Relaxed structures: Ta4Nb2C5

Films of Ta4Nb2C5 with (110) faces were cut to different thicknesses. Each has the bulk's composition, and bare surfaces. Indices refer to the conventional cell of the ordered crystal (C2/m). The in-plane lattice was held at the bulk's, and all atoms relaxed.

Ta4Nb2C5 (C2/m), relaxed in PBEsol:
{"group": "C2/m", "cell": {"a": 5.429, "b": 9.388, "c": 5.42, "beta": 109.48}, "sites": [["C", "2a", 0, 0, 0], ["C", "4g", 0, 0.3314, 0], ["C", "4h", 0, 0.1665, 0.5], ["Nb", "4i", 0.239, 0, 0.7601], ["Ta", "8j", 0.2423, 0.1738, 0.2468]]}

The (110) surface of Ta4Nb2C5 (C2/m), 4.5 Å film, relaxed in r2SCAN:
11
Lattice="5.4508 0.001 0 -0.9097 5.3776 0 0 0 16.7397" pbc="T T F"
Ta 2.715 3.347 6.683
C 3.53 5.208 6.899
Nb -0.074 1.82 7.305
C 0.978 3.831 7.61
Ta 2.691 0.453 8.105
C 3.63 2.465 8.37
Ta 4.569 4.476 8.634
C 0.831 1.098 9.13
Nb 1.883 3.109 9.435
C 2.819 5.099 9.841
Ta 4.545 1.583 10.056

The (110) surface of Ta4Nb2C5 (C2/m), 4.5 Å film, relaxed in PBEsol:
11
Lattice="5.4196 0.0001 0 -0.9054 5.3462 0 0 0 16.7397" pbc="T T F"
Ta 2.703 3.327 6.683
C 3.514 5.184 6.899
Nb -0.073 1.812 7.328
C 0.957 3.81 7.587
Ta 2.675 0.448 8.107
C 3.609 2.45 8.37
Ta 4.542 4.451 8.633
C 0.841 1.089 9.152
Nb 1.871 3.087 9.412
C 2.798 5.062 9.841
Ta 4.514 1.572 10.057

The (110) surface of Ta4Nb2C5 (C2/m), 9.0 Å film, relaxed in r2SCAN:
22
Lattice="5.4508 0.001 0 -0.9097 5.3776 0 0 0 21.2333" pbc="T T F"
Ta 2.709 3.356 6.659
C 3.561 5.193 6.876
Nb -0.015 1.829 7.387
C 0.951 3.856 7.502
Ta 2.736 0.424 8.047
C 3.651 2.466 8.339
Ta 4.594 4.477 8.609
C 0.899 1.078 9.1
Nb 1.925 3.049 9.483
C 2.731 5.116 9.835
Ta 4.539 1.635 10.229
Ta 1.81 0.38 11.004
C 2.708 2.277 11.398
Nb 3.514 4.344 11.751
C -0.001 0.936 12.133
Ta 0.845 2.916 12.625
C 1.788 4.927 12.894
Ta 3.612 1.591 13.186
C 4.487 3.537 13.732
Nb 0.913 0.185 13.846
C 1.877 2.2 14.357
Ta 2.73 4.037 14.574

The (110) surface of Ta4Nb2C5 (C2/m), 9.0 Å film, relaxed in PBEsol:
22
Lattice="5.4196 0.0001 0 -0.9054 5.3462 0 0 0 21.2333" pbc="T T F"
Ta 2.702 3.332 6.67
C 3.545 5.168 6.889
Nb -0.022 1.819 7.406
C 0.941 3.83 7.513
Ta 2.719 0.419 8.065
C 3.627 2.449 8.353
Ta 4.56 4.451 8.63
C 0.894 1.072 9.113
Nb 1.907 3.029 9.483
C 2.716 5.077 9.844
Ta 4.511 1.629 10.234
Ta 1.801 0.373 11
C 2.69 2.272 11.389
Nb 3.499 4.32 11.751
C -0.002 0.93 12.12
Ta 0.846 2.898 12.603
C 1.779 4.899 12.88
Ta 3.593 1.583 13.168
C 4.465 3.518 13.721
Nb 0.914 0.183 13.827
C 1.861 2.181 14.345
Ta 2.705 4.016 14.564

The (110) surface of Ta4Nb2C5 (C2/m), 13.5 Å film, relaxed in r2SCAN:
33
Lattice="5.4508 0.001 0 -0.9097 5.3776 0 0 0 25.727" pbc="T T F"
Ta 2.699 3.362 6.637
C 3.565 5.188 6.874
Nb -0.015 1.825 7.37
C 0.949 3.861 7.49
Ta 2.73 0.424 8.037
C 3.647 2.473 8.308
Ta 4.591 4.471 8.601
C 0.893 1.076 9.08
Nb 1.921 3.052 9.474
C 2.735 5.106 9.833
Ta 4.533 1.623 10.205
Ta 1.806 0.391 10.974
C 2.721 2.283 11.378
Nb 3.54 4.346 11.784
C -0.009 0.937 12.097
Ta 0.894 2.883 12.563
C 1.809 4.928 12.863
Ta 3.633 1.596 13.164
C 4.537 3.542 13.63
Nb 0.988 0.133 13.943
C 1.806 2.196 14.349
Ta 2.721 4.088 14.753
Ta -0.006 2.856 15.522
C 0.883 4.75 15.894
Nb 2.606 1.427 16.253
C 3.634 3.403 16.647
Ta 5.387 0.009 17.126
C 0.88 2.006 17.419
Ta 1.797 4.055 17.69
C 3.579 0.618 18.237
Nb 4.543 2.654 18.357
C 0.052 4.669 18.853
Ta 1.828 1.117 19.09

The (110) surface of Ta4Nb2C5 (C2/m), 13.5 Å film, relaxed in PBEsol:
33
Lattice="5.4196 0.0001 0 -0.9054 5.3462 0 0 0 25.727" pbc="T T F"
Ta 2.695 3.339 6.66
C 3.552 5.164 6.898
Nb -0.02 1.816 7.402
C 0.94 3.836 7.512
Ta 2.715 0.42 8.067
C 3.626 2.456 8.337
Ta 4.561 4.446 8.634
C 0.891 1.071 9.106
Nb 1.906 3.032 9.486
C 2.721 5.068 9.853
Ta 4.508 1.615 10.224
Ta 1.801 0.383 10.986
C 2.705 2.276 11.381
Nb 3.522 4.318 11.79
C -0.008 0.928 12.104
Ta 0.891 2.868 12.56
C 1.798 4.899 12.863
Ta 3.61 1.584 13.167
C 4.509 3.524 13.623
Nb 0.979 0.134 13.937
C 1.795 2.176 14.346
Ta 2.7 4.069 14.741
Ta -0.007 2.837 15.503
C 0.875 4.731 15.874
Nb 2.595 1.42 16.241
C 3.609 3.381 16.621
Ta 5.36 0.006 17.093
C 0.874 1.996 17.39
Ta 1.785 4.032 17.66
C 3.561 0.616 18.215
Nb 4.521 2.636 18.325
C 0.044 4.634 18.829
Ta 1.805 1.113 19.067
